Relaxed structures: F-43m AlAs(110) on Fd-3m Si(110)

3 cells of AlAs(110) on 3 of Si(110), with [1-1-2] along [1-1-2]; the film is strained by −4.2% and −4.2% in the plane and +2.8% along its normal. The learned potential PET-MAD placed the film on the substrate, for up to three pairs of terminations. DFT then relaxed up to 6 Å on each side of the interface, with the rest of the substrate held and the rest of the film rigid, and the same atoms of each slab alone.

The interface (27 Al, 27 As, 6 H and 72 Si atoms), relaxed in r2SCAN+rVV10:
132
Lattice="3.8403 5.431 0 -7.6806 5.431 0 0 0 56" pbc="T T F"
H 0.008 2.223 7.433
H -5.749 4.58 7.432
H -1.909 4.58 7.432
H 1.932 4.58 7.432
H -3.832 7.654 7.433
H 0.008 7.654 7.433
Si 0.008 1.355 8.649
Si -5.753 5.451 8.648
Si -1.913 5.451 8.648
Si 1.927 5.451 8.648
Si -3.832 6.786 8.649
Si 0.008 6.786 8.649
Si -3.835 2.723 10.549
Si 0.006 2.723 10.549
Si -5.754 4.077 10.547
Si -1.914 4.077 10.547
Si 1.927 4.077 10.547
Si -3.835 8.154 10.549
Si 0.004 1.359 12.461
Si -5.758 5.435 12.462
Si -1.918 5.435 12.462
Si 1.922 5.435 12.462
Si -3.836 6.79 12.461
Si 0.004 6.79 12.461
Si -3.84 2.716 14.376
Si 0 2.716 14.376
Si -5.76 4.073 14.376
Si -1.92 4.073 14.376
Si 1.92 4.073 14.376
Si -3.84 8.146 14.376
Si 0 1.358 16.296
Si -5.76 5.431 16.296
Si -1.92 5.431 16.296
Si 1.92 5.431 16.296
Si -3.84 6.789 16.296
Si 0 6.789 16.296
Si -3.84 2.716 18.216
Si 0 2.716 18.216
Si -5.76 4.073 18.216
Si -1.92 4.073 18.216
Si 1.92 4.073 18.216
Si -3.84 8.146 18.216
Si 0 1.358 20.136
Si -5.76 5.431 20.136
Si -1.92 5.431 20.136
Si 1.92 5.431 20.136
Si -3.84 6.789 20.136
Si 0 6.789 20.136
Si -3.84 2.716 22.056
Si 0 2.716 22.056
Si -5.76 4.073 22.056
Si -1.92 4.073 22.056
Si 1.92 4.073 22.056
Si -3.84 8.146 22.056
Si 0 1.358 23.976
Si -5.76 5.431 23.976
Si -1.92 5.431 23.976
Si 1.92 5.431 23.976
Si -3.84 6.789 23.976
Si 0 6.789 23.976
Si 0.028 2.74 25.921
Si -1.944 4.037 25.907
Si -5.777 4.088 25.915
Si 1.955 4.076 25.852
Si -3.831 8.132 25.893
Si -0.042 8.137 25.883
Si 1.987 5.541 27.655
Si -0.063 6.647 27.695
Si -3.844 6.786 27.82
Si 0.057 1.438 27.894
Si -2.003 5.34 27.858
Si -5.76 5.437 27.864
Si 2.043 4.29 29.55
Si -0.061 7.974 29.56
Si 0.08 2.959 29.747
Si -3.896 8.156 29.712
Si -1.926 9.388 29.708
Si -2.026 4 29.823
As -0.057 6.89 31.736
Al 1.641 5.176 31.784
Al -4.684 7.203 31.811
As -5.29 4.876 31.855
As 0.835 2.853 32.024
Al -3.112 3.788 32.022
Al -1.369 6.409 33.829
As 2.827 5.64 33.896
As -3.46 7.568 33.889
Al -2.785 9.861 33.877
Al -0.326 2.483 34.067
As -2.047 4.123 34.11
As 1.023 3.003 36.016
Al -3.408 3.599 36.027
As -5.421 4.877 35.96
Al 1.688 5.3 36.006
As -0.232 6.738 35.974
Al -4.647 7.141 35.983
Al -0.197 2.633 38.058
As -2.177 3.969 38.058
As 2.944 5.779 38.058
Al -1.477 6.254 38.058
As -3.457 7.589 38.058
Al -2.757 9.874 38.058
As 1.023 3.064 40.117
Al -3.397 3.538 40.118
As -5.377 4.874 40.117
Al 1.724 5.348 40.118
As -0.257 6.684 40.117
Al -4.677 7.159 40.118
Al -0.197 2.633 42.177
As -2.177 3.969 42.177
As 2.944 5.779 42.177
Al -1.477 6.254 42.177
As -3.457 7.589 42.177
Al -2.757 9.874 42.177
Al -3.418 3.53 44.202
Al 1.702 5.34 44.202
Al -4.698 7.15 44.202
As 0.993 3.052 44.26
As -5.408 4.862 44.26
As -0.287 6.673 44.26
As -2.174 3.964 46.242
As 2.946 5.774 46.242
As -3.454 7.585 46.242
Al -0.178 2.634 46.402
Al -1.458 6.255 46.402
Al -2.738 9.875 46.402
Al -3.826 3.387 47.884
Al 1.294 5.197 47.884
Al -5.106 7.007 47.884
As 0.823 2.992 48.614
As -5.578 4.802 48.614
As -0.457 6.613 48.614

The strained slab of F-43m AlAs(110) alone (27 Al and 27 As atoms), relaxed in r2SCAN+rVV10:
54
Lattice="3.8403 5.431 0 -7.6806 5.431 0 0 0 30.24" pbc="T T F"
As 0.826 2.993 6.61
As -5.575 4.803 6.609
As -0.454 6.614 6.609
Al -3.805 3.393 7.322
Al 1.315 5.203 7.322
Al -5.085 7.013 7.322
Al -0.176 2.638 8.83
Al -1.456 6.258 8.829
Al -2.736 9.879 8.83
As -2.174 3.968 8.979
As 2.947 5.778 8.98
As -3.454 7.589 8.98
As 0.99 3.05 10.966
Al -3.416 3.529 11.029
As -5.41 4.861 10.967
Al 1.705 5.339 11.029
As -0.29 6.671 10.966
Al -4.696 7.15 11.029
Al -0.198 2.631 13.06
As -2.178 3.966 13.06
As 2.942 5.777 13.06
Al -1.478 6.251 13.06
As -3.458 7.587 13.06
Al -2.758 9.872 13.06
As 1.022 3.061 15.119
Al -3.398 3.536 15.119
As -5.378 4.872 15.119
Al 1.722 5.346 15.119
As -0.258 6.682 15.119
Al -4.678 7.157 15.119
Al -0.198 2.631 17.179
As -2.178 3.966 17.178
As 2.942 5.777 17.178
Al -1.478 6.251 17.179
As -3.458 7.587 17.178
Al -2.758 9.872 17.179
Al -3.42 3.527 19.204
Al 1.701 5.338 19.204
Al -4.7 7.148 19.204
As 0.991 3.05 19.262
As -5.409 4.86 19.262
As -0.289 6.67 19.262
As -2.175 3.962 21.244
As 2.945 5.772 21.244
As -3.455 7.583 21.244
Al -0.179 2.632 21.404
Al -1.459 6.252 21.404
Al -2.739 9.873 21.404
Al -3.828 3.385 22.886
Al 1.293 5.195 22.886
Al -5.108 7.005 22.886
As 0.822 2.99 23.615
As -5.579 4.8 23.615
As -0.458 6.61 23.615
